Relaxed structures from a DFT study of Al substituting for Cu at the coincidence interface of Al-terminated θ-CuAl2(001) with TiN(001)

They can include metastable forms and reference structures, such as a clean host or a free molecule. Learned potentials proposed many of the starting structures, and made any amorphous part.

A periodic cell (Al49Cu23N32Ti32), relaxed in r2SCAN with the first 28 atoms held:
136
Lattice="6.0007 6.0007 0 -6.0007 6.0007 0 0 0 23.5933" pbc="T T T"
N 0.002 0.001 19.098
Ti 1.493 1.511 19.114
N -2.999 3.001 19.098
N 0.002 3.002 19.076
N 3.002 3.002 19.098
Ti -4.49 4.511 19.114
Ti -1.49 4.492 19.114
Ti 1.511 4.511 19.114
N -2.999 6.002 19.076
N 0.002 6.002 19.098
N 3.002 6.002 19.076
Ti -1.508 7.493 19.114
Ti 1.493 7.511 19.114
Ti 4.493 7.493 19.114
N 0.002 9.002 19.076
Ti -1.49 10.494 19.114
Cu 0.002 0.001 21.013
Cu -2.999 3.001 21.013
Cu 3.002 3.002 21.013
Cu 0.002 6.002 21.013
Al 0.997 2.007 22.212
Al -0.994 3.996 22.212
Al -3.994 5.007 22.212
Al 2.007 5.007 22.212
Al -2.004 6.997 22.212
Al 3.997 6.997 22.212
Al 0.997 8.007 22.212
Al -0.994 9.998 22.212
Al -0.955 2.042 1.007
Al 0.953 3.954 1.001
Al -2.044 5.043 1.007
Al 3.954 5.047 1.003
Al -3.953 6.961 1.002
Al 2.045 6.963 1.007
Al -0.952 8.045 1.002
Al 0.956 9.957 1.006
Cu -2.999 3.002 2.22
Cu 3.001 3.002 2.209
Cu -5.999 6 2.207
Cu 0.001 6 2.207
Al 0.964 2.037 3.389
Al -0.961 3.965 3.401
Al -3.96 5.04 3.397
Al 2.04 5.037 3.39
Al -2.04 6.965 3.388
Al 3.961 6.962 3.395
Al 0.961 8.037 3.398
Al -0.963 9.965 3.392
Cu 0 0.002 4.601
Cu -3.001 3.001 4.625
Cu 3 3 4.607
Cu 0 6.003 4.601
Al -0.961 2.048 5.804
Al 0.953 3.958 5.797
Al -2.045 5.036 5.803
Al 3.955 5.041 5.799
Al -3.956 6.958 5.799
Al 2.045 6.963 5.804
Al -0.956 8.048 5.798
Al 0.959 9.958 5.804
Cu 2.998 3 7.035
Cu -0.003 6.004 7.015
Cu 5.998 6.002 7.015
Cu -3.001 3.001 7.052
Al 0.842 2.039 8.089
Al 2.035 5.154 8.091
Al -2.046 6.841 8.088
Al -0.846 9.967 8.093
Al -0.957 3.964 8.16
Al -3.966 5.042 8.161
Al 3.955 6.954 8.157
Al 0.954 8.04 8.158
Al -3.003 8.997 9.424
Cu -0.005 5.997 9.554
Cu 5.994 6.002 9.553
Cu 2.993 8.998 9.575
Al -1.459 1.55 10.781
Al 1.455 1.476 10.802
Al 1.461 4.526 10.801
Al 4.513 4.546 10.801
Al -1.568 4.559 10.778
Al -1.476 7.465 10.802
Al 1.536 7.456 10.782
Al 1.434 10.442 10.779
N -1.507 4.5 12.746
N 1.495 7.501 12.748
N 4.494 7.504 12.747
N 1.495 10.501 12.745
N 1.491 1.497 12.76
Ti -0.005 3.005 12.85
Ti 2.997 3 12.841
N 1.491 4.505 12.758
N 4.499 4.504 12.759
Ti -3.011 6.002 12.85
Ti 2.999 6 12.85
N -1.503 7.498 12.759
Ti -0.008 8.999 12.85
Ti -0.005 6 12.866
Ti 5.996 6 12.867
Ti 2.996 9.002 12.855
Ti 1.496 1.501 14.881
N -0.003 3 14.899
N 2.998 3.001 14.892
Ti -1.506 4.5 14.876
Ti 1.496 4.502 14.88
Ti 4.497 4.502 14.88
N -3.003 6 14.899
N -0.003 6.001 14.907
N 2.997 6.001 14.899
N 5.998 6.001 14.907
Ti -1.503 7.501 14.879
Ti 1.498 7.502 14.877
Ti 4.495 7.505 14.876
N -0.003 9.001 14.899
N 2.997 9.002 14.9
Ti 1.497 10.499 14.875
Ti 0 0 17.008
N 1.498 1.503 17.041
Ti -3.001 3 17.007
Ti 0.002 3 17.007
Ti 3 3 17.011
N -4.499 4.503 17.04
N -1.499 4.5 17.04
N 1.501 4.503 17.04
Ti -3 6.002 17.007
Ti -0.001 6.001 17.008
Ti 3.001 5.999 17.006
N -1.503 7.5 17.04
N 1.498 7.504 17.04
N 4.498 7.5 17.04
Ti -0.001 9.002 17.007
N -1.499 10.501 17.041
Cu 0.001 0.001 23.411
Cu -3 3.003 23.416
Cu 3.001 3.003 23.413
Cu 0 6.002 23.411

A periodic cell (Al48Cu24N32Ti32), relaxed in r2SCAN with the first 28 atoms held:
136
Lattice="6.0007 6.0007 0 -6.0007 6.0007 0 0 0 23.5933" pbc="T T T"
N 0.002 0.001 19.098
Ti 1.493 1.511 19.114
N -2.999 3.001 19.098
N 0.002 3.002 19.076
N 3.002 3.002 19.098
Ti -4.49 4.511 19.114
Ti -1.49 4.492 19.114
Ti 1.511 4.511 19.114
N -2.999 6.002 19.076
N 0.002 6.002 19.098
N 3.002 6.002 19.076
Ti -1.508 7.493 19.114
Ti 1.493 7.511 19.114
Ti 4.493 7.493 19.114
N 0.002 9.002 19.076
Ti -1.49 10.494 19.114
Cu 0.002 0.001 21.013
Cu -2.999 3.001 21.013
Cu 3.002 3.002 21.013
Cu 0.002 6.002 21.013
Al 0.997 2.007 22.212
Al -0.994 3.996 22.212
Al -3.994 5.007 22.212
Al 2.007 5.007 22.212
Al -2.004 6.997 22.212
Al 3.997 6.997 22.212
Al 0.997 8.007 22.212
Al -0.994 9.998 22.212
Al -0.956 2.041 1.02
Al 0.955 3.957 1.017
Al -2.043 5.043 1.018
Al 3.958 5.043 1.018
Al -3.958 6.963 1.019
Al 2.043 6.963 1.019
Al -0.956 8.041 1.02
Al 0.955 9.958 1.017
Cu -3.001 3.001 2.227
Cu 3 3.002 2.227
Cu 0 6 2.227
Cu 6.001 6 2.227
Al 0.962 2.033 3.415
Al -0.966 3.967 3.417
Al -3.966 5.035 3.418
Al 2.035 5.035 3.418
Al -2.04 6.964 3.413
Al 3.961 6.964 3.413
Al 0.962 8.034 3.415
Al -0.966 9.967 3.417
Cu 2.997 2.998 4.632
Cu -0.003 6 4.633
Cu 5.997 6 4.632
Cu 2.997 8.998 4.632
Al -0.962 2.041 5.832
Al 0.952 3.958 5.83
Al -2.045 5.036 5.83
Al 3.955 5.037 5.829
Al -3.961 6.957 5.83
Al 2.039 6.957 5.831
Al -0.961 8.042 5.831
Al 0.953 9.959 5.831
Cu 2.996 2.998 7.057
Cu -0.005 6 7.057
Cu 5.995 6 7.057
Cu 2.996 8.999 7.058
Al 0.937 2.056 8.156
Al -0.948 3.942 8.161
Al -3.949 5.055 8.16
Al 2.051 5.054 8.159
Al -2.068 6.937 8.156
Al 3.933 6.936 8.157
Al 0.937 8.057 8.157
Al -0.949 9.944 8.16
Cu 2.989 2.995 9.567
Cu -0.012 5.997 9.567
Cu 5.989 5.997 9.567
Cu 2.989 8.995 9.567
Al -1.461 1.548 10.775
Al 1.433 4.442 10.774
Al -1.573 4.558 10.772
Al 4.426 4.561 10.772
Al -4.471 7.456 10.775
Al 1.528 7.458 10.776
Al -1.458 7.552 10.774
Al 1.436 10.445 10.774
N 1.492 1.497 12.742
N -1.51 4.5 12.741
N 1.489 4.499 12.74
N 4.49 4.5 12.74
N -1.509 7.502 12.74
N 1.492 7.498 12.743
N 4.492 7.502 12.741
N 1.49 10.5 12.741
Ti -0.01 3 12.846
Ti 2.993 2.999 12.85
Ti -3.01 6 12.846
Ti 2.991 6 12.846
Ti -0.01 9.001 12.846
Ti -0.009 5.998 12.851
Ti 5.992 5.998 12.851
Ti 2.993 9 12.851
Ti 1.494 1.499 14.873
N -0.006 2.999 14.894
N 2.995 3 14.895
Ti -1.508 4.5 14.873
Ti 1.493 4.5 14.872
Ti 4.492 4.5 14.873
N -3.007 5.999 14.893
N -0.005 6 14.895
N 2.994 6 14.893
N 5.995 6 14.895
Ti -1.506 7.501 14.872
Ti 1.494 7.499 14.874
Ti 4.494 7.501 14.873
N -0.006 9 14.894
N 2.995 9.001 14.895
Ti 1.493 10.5 14.873
N 1.496 1.503 17.037
Ti -0.001 3 17.003
Ti 2.998 3 17.006
N -4.501 4.502 17.037
N -1.501 4.499 17.037
N 1.5 4.502 17.037
N 4.5 4.5 17.037
Ti -3.002 6 17.003
Ti -0.002 6 17.006
Ti 3 5.999 17.003
Ti 5.999 6 17.006
N -1.504 7.499 17.037
N 1.496 7.503 17.037
N 4.497 7.499 17.037
Ti -0.001 9.001 17.004
Ti 2.998 9.001 17.006
Cu 0 0.002 23.421
Cu -3 3.003 23.421
Cu 3.001 3.003 23.421
Cu 0 6.002 23.421

A slab (Al49Cu23N32Ti32), relaxed in r2SCAN with the first 28 atoms held:
136
Lattice="6.0007 6.0007 0 -6.0007 6.0007 0 0 0 34.26" pbc="T T F"
N 0.001 3.001 12.831
N -2.999 6.002 12.831
N 3.002 6.001 12.831
N 0.001 9.002 12.831
N 0.001 0.001 12.852
Ti 1.492 1.51 12.868
N -2.999 3.001 12.852
N 3.002 3.001 12.852
Ti -4.491 4.51 12.868
Ti -1.49 4.492 12.868
Ti 1.51 4.51 12.868
N 0.001 6.001 12.852
Ti -1.508 7.493 12.868
Ti 1.492 7.511 12.868
Ti 4.493 7.492 12.868
Ti -1.49 10.493 12.868
Cu 0.001 0.001 14.768
Cu -2.999 3.001 14.768
Cu 3.002 3.001 14.768
Cu 0.001 6.001 14.768
Al 0.996 2.006 15.966
Al -0.994 3.996 15.966
Al -3.994 5.006 15.966
Al 2.007 5.006 15.966
Al -2.004 6.997 15.966
Al 3.997 6.996 15.966
Al 0.996 8.007 15.966
Al -0.994 9.997 15.966
N -1.5 1.501 6.491
N 1.5 1.501 6.493
N -4.501 4.501 6.491
N -1.5 4.501 6.492
N 1.5 4.501 6.492
N 4.501 4.501 6.493
N -1.5 7.502 6.492
N 1.5 7.502 6.492
Ti 0 0.001 6.654
Ti -3 3.001 6.654
Ti 0 3.001 6.653
Ti 3.001 3.001 6.654
Ti -3 6.001 6.653
Ti 0 6.001 6.654
Ti 3.001 6.002 6.653
Ti 0 9.002 6.653
N 0 0.001 8.642
N -3 3.001 8.643
N 0 3.001 8.63
N 3.001 3.001 8.642
N -3 6.001 8.63
N 0 6.001 8.642
N 3.001 6.001 8.63
N 0 9.002 8.63
Ti -1.501 1.5 8.661
Ti 1.5 1.502 8.661
Ti -4.5 4.502 8.661
Ti -1.5 4.5 8.661
Ti 1.501 4.502 8.661
Ti 4.5 4.5 8.661
Ti -1.501 7.501 8.661
Ti 1.5 7.502 8.661
Ti 0 3.001 10.745
Ti -3 6.001 10.745
Ti 3.001 6.002 10.745
Ti 0.001 9.002 10.744
Ti 0.001 0.001 10.751
N 1.499 1.503 10.802
Ti -3 3.001 10.752
Ti 3.001 3.001 10.751
N -4.498 4.503 10.802
N -1.498 4.5 10.801
N 1.502 4.503 10.803
Ti 0 6.001 10.752
N -1.501 7.5 10.803
N 1.499 7.503 10.801
N 4.5 7.5 10.802
N -1.498 10.5 10.802
Cu -2.999 3.001 17.162
Cu 3.002 3.001 17.183
Cu -5.999 6.001 17.173
Cu 0.002 6.001 17.173
Al -0.951 2.045 18.344
Al -2.044 5.046 18.341
Al 2.047 6.957 18.341
Al 0.954 9.957 18.344
Al 0.956 3.953 18.36
Al 3.952 5.044 18.359
Al -3.949 6.959 18.359
Al -0.953 8.049 18.36
Cu -2.999 3.001 19.549
Cu 0.001 0 19.567
Cu 3.002 3.001 19.595
Cu 0.001 6.001 19.566
Al -0.948 3.958 20.72
Al -3.955 5.049 20.72
Al 3.958 6.953 20.72
Al 0.951 8.045 20.72
Al 0.972 2.042 20.765
Al 2.042 5.029 20.76
Al -2.039 6.973 20.76
Al -0.969 9.961 20.765
Cu 0.002 0.001 21.948
Cu -2.999 3.001 21.916
Cu 0.002 6.001 21.947
Cu 3.002 3.001 22.023
Al -0.925 2.061 23.095
Al -2.057 5.075 23.094
Al 2.06 6.927 23.094
Al 0.928 9.941 23.095
Al 0.997 3.971 23.187
Al 3.972 5.004 23.188
Al -3.97 6.998 23.188
Al -0.994 8.032 23.187
Cu 0.001 0 24.34
Cu -2.999 3.001 24.263
Cu 0.001 6.001 24.338
Cu 3.002 3.001 24.549
Al -0.955 3.948 25.434
Al -3.936 5.046 25.433
Al 3.939 6.956 25.433
Al 0.958 8.055 25.434
Al 0.904 2.016 25.576
Al 2.018 5.098 25.575
Al -2.015 6.905 25.575
Al -0.901 9.986 25.576
Cu -2.999 3.001 26.665
Cu -5.999 6.001 26.809
Cu 0.001 6.001 26.811
Al 3.002 3.001 27.133
Al -1.089 1.994 27.786
Al 0.639 3.905 27.788
Al -1.991 4.906 27.795
Al 3.907 5.362 27.789
Al -3.903 6.64 27.789
Al 1.994 7.096 27.794
Al -0.636 8.097 27.788
Al 1.092 10.009 27.786

A slab (Al48Cu24N32Ti32), relaxed in r2SCAN with the first 28 atoms held:
136
Lattice="6.0007 6.0007 0 -6.0007 6.0007 0 0 0 34.26" pbc="T T F"
N 0.001 3.001 12.831
N -2.999 6.002 12.831
N 3.002 6.001 12.831
N 0.001 9.002 12.831
N 0.001 0.001 12.852
Ti 1.492 1.51 12.868
N -2.999 3.001 12.852
N 3.002 3.001 12.852
Ti -4.491 4.51 12.868
Ti -1.49 4.492 12.868
Ti 1.51 4.51 12.868
N 0.001 6.001 12.852
Ti -1.508 7.493 12.868
Ti 1.492 7.511 12.868
Ti 4.493 7.492 12.868
Ti -1.49 10.493 12.868
Cu 0.001 0.001 14.768
Cu -2.999 3.001 14.768
Cu 3.002 3.001 14.768
Cu 0.001 6.001 14.768
Al 0.996 2.006 15.966
Al -0.994 3.996 15.966
Al -3.994 5.006 15.966
Al 2.007 5.006 15.966
Al -2.004 6.997 15.966
Al 3.997 6.996 15.966
Al 0.996 8.007 15.966
Al -0.994 9.997 15.966
N -1.5 1.501 6.492
N 1.5 1.501 6.493
N -4.5 4.501 6.492
N -1.5 4.501 6.493
N 1.5 4.501 6.492
N 4.501 4.501 6.493
N -1.5 7.502 6.492
N 1.5 7.502 6.493
Ti 0 0.001 6.655
Ti -3 3.001 6.655
Ti 0 3.001 6.653
Ti 3 3.001 6.655
Ti -3 6.001 6.653
Ti 0 6.001 6.655
Ti 3 6.002 6.653
Ti 0 9.002 6.653
N 0 0.001 8.642
N -3 3.001 8.643
N 0 3.001 8.63
N 3.001 3.001 8.643
N -3 6.001 8.63
N 0 6.001 8.642
N 3.001 6.001 8.63
N 0 9.002 8.63
Ti -1.5 1.5 8.662
Ti 1.5 1.502 8.662
Ti -4.5 4.502 8.662
Ti -1.5 4.501 8.661
Ti 1.501 4.502 8.662
Ti 4.501 4.5 8.661
Ti -1.5 7.501 8.662
Ti 1.5 7.502 8.662
Ti 0.001 3.001 10.745
Ti -2.999 6.001 10.745
Ti 3.001 6.002 10.745
Ti 0.001 9.002 10.744
Ti 0.001 0.001 10.751
N 1.499 1.502 10.802
Ti -2.999 3.001 10.752
Ti 3.001 3.001 10.752
N -4.498 4.503 10.803
N -1.498 4.5 10.802
N 1.503 4.503 10.803
Ti 0.001 6.001 10.752
N -1.501 7.5 10.803
N 1.5 7.503 10.802
N 4.5 7.5 10.803
N -1.498 10.5 10.802
Cu 0.002 0 17.174
Cu -2.999 3.001 17.173
Cu 3.002 3.001 17.173
Cu 0.001 6.001 17.174
Al -0.952 2.046 18.352
Al 0.954 3.956 18.352
Al -2.045 5.045 18.351
Al 3.956 5.045 18.351
Al -3.954 6.958 18.351
Al 2.047 6.958 18.351
Al -0.952 8.047 18.352
Al 0.954 9.957 18.352
Cu 0.001 0.001 19.568
Cu -2.999 3.001 19.567
Cu 3.002 3.002 19.568
Cu 0.001 6.001 19.568
Al 0.962 2.04 20.739
Al -0.96 3.963 20.74
Al -3.96 5.04 20.737
Al 2.041 5.04 20.738
Al -2.039 6.964 20.738
Al 3.962 6.963 20.737
Al 0.962 8.04 20.739
Al -0.96 9.964 20.74
Cu 0.001 0.001 21.953
Cu -3 3.001 21.951
Cu 3.001 3.001 21.952
Cu 0.001 6.002 21.952
Al -0.96 2.042 23.142
Al 0.962 3.962 23.143
Al -2.039 5.041 23.141
Al 3.963 5.04 23.143
Al -3.96 6.963 23.143
Al 2.042 6.962 23.141
Al -0.961 8.042 23.144
Al 0.962 9.962 23.142
Cu -2.999 3.001 24.35
Cu 0.002 0.001 24.351
Cu 3.002 3.001 24.352
Cu 0.002 6.002 24.35
Al 0.949 2.051 25.512
Al -0.946 3.951 25.509
Al -3.946 5.052 25.509
Al 2.055 5.053 25.509
Al -2.052 6.949 25.51
Al 3.95 6.95 25.508
Al 0.949 8.052 25.51
Al -0.946 9.951 25.511
Cu -3 3 26.81
Cu 3.001 3.001 26.815
Cu -5.998 6.002 26.813
Cu 0.002 6.002 26.812
Al -0.921 2.08 27.745
Al 0.917 3.919 27.744
Al -2.075 5.077 27.75
Al 3.922 5.083 27.748
Al -3.915 6.916 27.747
Al 2.081 6.922 27.748
Al -0.916 8.083 27.746
Al 0.922 9.922 27.747
